Relaxed point defects in CdO (Fm-3m)

Each is one defect in a periodic cell, named by the atoms that it adds and removes. Nearby atoms may have rearranged, and its site needn't be the most stable one. Unless it was free, the lattice is the bulk crystal's, which may come from another functional.

One interstitial N atom (Cd27NO27, charge +3), relaxed in HSE06:
55
Lattice="-7.0588 0 7.0588 0 7.0588 7.0588 -7.0588 7.0588 0" pbc="T T T"
Cd -0.258 2.371 2.336
Cd -4.722 6.828 2.341
O -7.031 7.134 2.339
Cd -4.711 2.356 2.356
O -2.408 2.363 2.352
O -4.702 4.64 2.352
O -4.712 2.356 4.65
O -7.019 9.423 4.646
O -7.058 4.697 4.671
Cd -4.712 4.73 4.69
O -2.366 4.694 4.692
Cd -0.014 4.72 4.717
O -9.431 7.078 4.693
Cd -7.075 7.063 4.701
O -4.719 7.096 4.672
Cd -9.403 9.416 4.719
Cd -4.72 9.423 4.953
Cd -4.722 2.366 6.803
Cd -11.775 4.726 7.05
Cd -7.086 4.733 7.025
Cd -2.354 4.727 7.044
Cd -4.716 7.072 7.038
Cd -0.019 7.054 7.045
Cd -7.083 9.419 7.047
O -7.034 2.365 7.079
O -9.434 4.692 7.068
O -4.723 4.694 7.067
O -11.782 7.124 7.098
Cd -9.422 7.065 7.05
O -7.055 7.085 7.066
O -2.376 7.085 7.069
O -9.49 9.428 7.102
O -4.716 9.417 7.136
O -7.055 11.752 7.085
N -12.193 9.834 8.989
Cd -9.426 4.731 9.41
O -7.029 4.683 9.401
Cd -4.728 4.964 9.393
O -9.443 7.086 9.404
Cd -7.083 7.072 9.409
O -4.717 7.114 9.41
Cd -9.18 9.427 9.4
O -6.995 9.408 9.409
O -9.498 11.735 9.396
Cd -7.073 11.778 9.406
Cd -9.408 14.109 9.41
O -11.518 9.179 9.704
O -9.453 9.424 11.73
O -11.78 11.725 11.713
Cd -9.417 7.063 11.761
O -7.051 7.075 11.752
Cd -7.085 9.415 11.751
Cd -9.422 11.779 11.759
Cd -11.772 14.105 11.776
Cd -9.425 9.418 14.095

One interstitial N atom (Cd27NO27, charge +2, atomic moments summing to 0.8 μB), loosely relaxed in HSE06:
55
Lattice="-7.0588 0 7.0588 0 7.0588 7.0588 -7.0588 7.0588 0" pbc="T T T"
O -2.42 2.369 2.349
Cd -0.251 2.36 2.345
O -4.704 4.646 2.35
Cd -4.734 6.834 2.338
O -7.041 7.113 2.34
O -4.711 2.357 4.652
Cd -9.42 4.716 4.702
O -7.066 4.713 4.671
Cd -4.714 4.736 4.701
O -2.361 4.7 4.698
Cd -0.011 4.716 4.707
O -9.435 7.083 4.688
Cd -7.07 7.067 4.698
O -4.716 7.09 4.689
Cd -9.407 9.423 4.715
O -7.026 9.424 4.656
Cd -4.713 9.419 4.941
Cd -4.73 2.375 6.811
O -7.062 2.371 7.045
Cd -7.081 4.726 7.034
O -4.726 4.701 7.046
Cd -2.363 4.724 7.048
Cd -4.72 7.061 7.042
Cd -0.02 7.068 7.047
Cd -7.083 9.419 7.043
O -9.441 4.717 7.056
O -11.784 7.125 7.088
Cd -9.428 7.073 7.05
O -7.07 7.088 7.054
O -2.373 7.073 7.072
O -9.485 9.429 7.094
O -4.72 9.424 7.124
O -7.053 11.755 7.077
N -12.16 9.777 8.989
Cd -9.417 4.734 9.406
O -7.054 4.694 9.4
Cd -4.702 4.954 9.413
O -9.437 7.089 9.404
Cd -7.083 7.059 9.406
O -4.729 7.133 9.406
Cd -2.354 7.057 9.407
Cd -9.188 9.434 9.404
O -7.003 9.409 9.408
Cd -4.714 9.42 9.41
O -9.462 11.743 9.401
Cd -7.081 11.784 9.406
O -11.464 9.111 9.734
O -9.442 9.421 11.747
O -11.777 11.733 11.723
Cd -9.421 7.068 11.762
O -7.057 7.063 11.757
Cd -4.719 7.053 11.773
Cd -7.09 9.418 11.762
Cd -9.416 9.423 14.098
Cd -11.774 11.787 14.101

One interstitial N atom (Cd27NO27, charge +1), loosely relaxed in HSE06:
55
Lattice="-7.0588 0 7.0588 0 7.0588 7.0588 -7.0588 7.0588 0" pbc="T T T"
Cd -4.698 2.359 2.346
O -2.395 2.362 2.345
O -4.698 4.663 2.344
Cd -0.199 2.343 2.359
Cd -4.715 6.86 2.358
O -7.091 7.029 2.364
O -4.704 2.353 4.643
Cd -7.067 2.35 4.717
Cd -9.41 4.707 4.702
O -7.058 4.685 4.708
Cd -4.706 4.71 4.714
O -2.353 4.706 4.691
Cd -11.767 7.049 4.717
O -4.715 7.032 4.725
O -9.43 7.059 4.708
Cd -7.066 7.051 4.712
Cd -2.359 7.055 4.707
Cd -9.407 9.411 4.716
O -7.086 9.403 4.728
Cd -7.061 11.759 4.707
Cd -4.712 9.406 4.904
Cd -4.704 2.354 6.85
Cd -9.399 2.353 7.045
Cd -11.764 4.719 7.045
O -4.705 4.71 7.05
Cd -7.071 9.412 7.05
O -7.031 2.348 7.086
O -9.418 4.699 7.064
Cd -7.052 4.705 7.059
Cd -2.353 4.706 7.058
Cd -4.707 7.046 7.05
O -11.769 7.087 7.086
Cd -9.412 7.065 7.06
O -7.063 7.054 7.078
O -2.351 7.075 7.054
O -9.406 9.413 7.051
O -4.7 9.419 7.101
O -7.044 11.77 7.053
Cd -7.063 14.114 7.065
O -11.4 9.771 9.056
Cd -9.397 4.721 9.409
O -7.029 4.679 9.413
Cd -4.706 4.92 9.415
Cd -7.068 7.048 9.411
O -9.436 7.086 9.413
O -4.704 7.125 9.408
Cd -9.193 9.41 9.415
O -6.991 9.414 9.406
O -9.412 11.766 9.412
Cd -7.071 11.771 9.41
Cd -9.407 14.105 9.411
N -12.139 9.039 9.779
O -7.049 7.069 11.75
O -9.434 9.409 11.742
O -11.766 11.745 11.743

One interstitial N atom (Cd27NO27, charge -1), loosely relaxed in HSE06:
55
Lattice="-7.0588 0 7.0588 0 7.0588 7.0588 -7.0588 7.0588 0" pbc="T T T"
Cd -7.063 7.053 0.022
Cd -4.682 2.376 2.325
O -2.353 2.373 2.332
O -4.687 4.704 2.331
Cd -0.103 2.33 2.371
O -7.18 6.936 2.357
Cd -4.731 6.956 2.373
O -4.699 2.358 4.644
O -7.069 4.683 4.714
Cd -4.712 4.699 4.717
O -2.348 4.712 4.694
O -9.432 7.049 4.714
Cd -7.048 7.072 4.697
Cd -2.381 7.057 4.708
Cd -9.417 9.406 4.718
Cd -7.061 11.738 4.709
O -4.717 6.934 4.829
O -7.181 9.406 4.828
Cd -4.724 9.395 4.813
Cd -4.719 2.34 6.919
O -7.06 2.351 7.021
Cd -11.764 4.727 7.036
O -4.712 4.743 7.022
O -11.763 7.056 7.02
O -2.348 7.073 7.049
O -9.373 9.407 7.021
O -7.045 11.77 7.049
O -9.414 4.702 7.062
Cd -7.047 4.709 7.056
O -7.069 7.048 7.08
Cd -4.71 7.049 7.067
Cd -9.408 7.07 7.056
Cd -7.068 9.408 7.066
O -4.685 9.434 7.06
Cd -9.423 11.753 7.07
O -11.337 9.833 8.987
Cd -9.392 4.727 9.409
O -7.062 4.746 9.416
Cd -4.715 4.842 9.421
O -9.373 7.054 9.413
Cd -7.059 7.056 9.42
O -4.698 7.117 9.408
Cd -9.272 9.402 9.422
O -7 9.416 9.407
O -9.376 11.801 9.413
Cd -7.073 11.759 9.412
Cd -9.417 14.103 9.412
N -12.17 9.011 9.822
O -7.057 7.061 11.764
O -9.376 9.414 11.765
Cd -7.065 9.404 11.77
O -11.762 11.803 11.765
Cd -9.408 11.769 11.752
Cd -11.771 14.112 11.769
Cd -9.391 9.412 14.094

One interstitial N atom (Cd27NO27, atomic moments summing to 0.8 μB), loosely relaxed in HSE06:
55
Lattice="-7.0588 0 7.0588 0 7.0588 7.0588 -7.0588 7.0588 0" pbc="T T T"
Cd -7.064 7.057 0.013
Cd -4.697 2.369 2.338
O -2.383 2.37 2.341
O -4.697 4.688 2.341
Cd -4.709 6.894 2.336
Cd -0.145 2.328 2.394
O -7.149 7.011 2.361
O -4.706 2.361 4.645
O -7.064 4.681 4.712
Cd -4.71 4.716 4.718
O -2.354 4.717 4.693
O -9.429 7.049 4.71
Cd -7.057 7.06 4.708
Cd -2.374 7.061 4.704
Cd -9.42 9.41 4.716
Cd -7.07 11.759 4.714
O -4.717 7.003 4.789
O -7.151 9.41 4.775
Cd -4.739 9.411 4.856
Cd -4.7 2.338 6.878
Cd -9.396 2.351 7.046
O -4.707 4.721 7.031
O -11.76 7.061 7.022
O -9.382 9.411 7.037
O -7.039 2.348 7.086
O -9.412 4.695 7.063
Cd -7.046 4.704 7.062
Cd -2.36 4.704 7.061
O -7.062 7.047 7.079
Cd -4.708 7.048 7.059
Cd -9.402 7.063 7.051
O -2.351 7.074 7.051
Cd -7.071 9.409 7.06
O -4.701 9.43 7.081
O -7.047 11.773 7.055
O -11.382 9.816 9.018
Cd -9.39 4.716 9.41
O -7.044 4.686 9.422
Cd -4.71 4.883 9.423
O -9.38 7.062 9.406
Cd -7.061 7.05 9.416
O -4.706 7.116 9.408
Cd -9.23 9.407 9.404
O -6.998 9.42 9.411
O -9.386 11.783 9.41
Cd -7.073 11.774 9.413
Cd -9.416 14.11 9.411
N -12.098 8.979 9.793
O -9.418 9.416 11.749
O -7.058 7.072 11.76
Cd -4.711 7.053 11.765
Cd -7.069 9.408 11.776
O -11.77 11.769 11.756
Cd -9.41 11.768 11.756
Cd -11.763 11.779 14.097
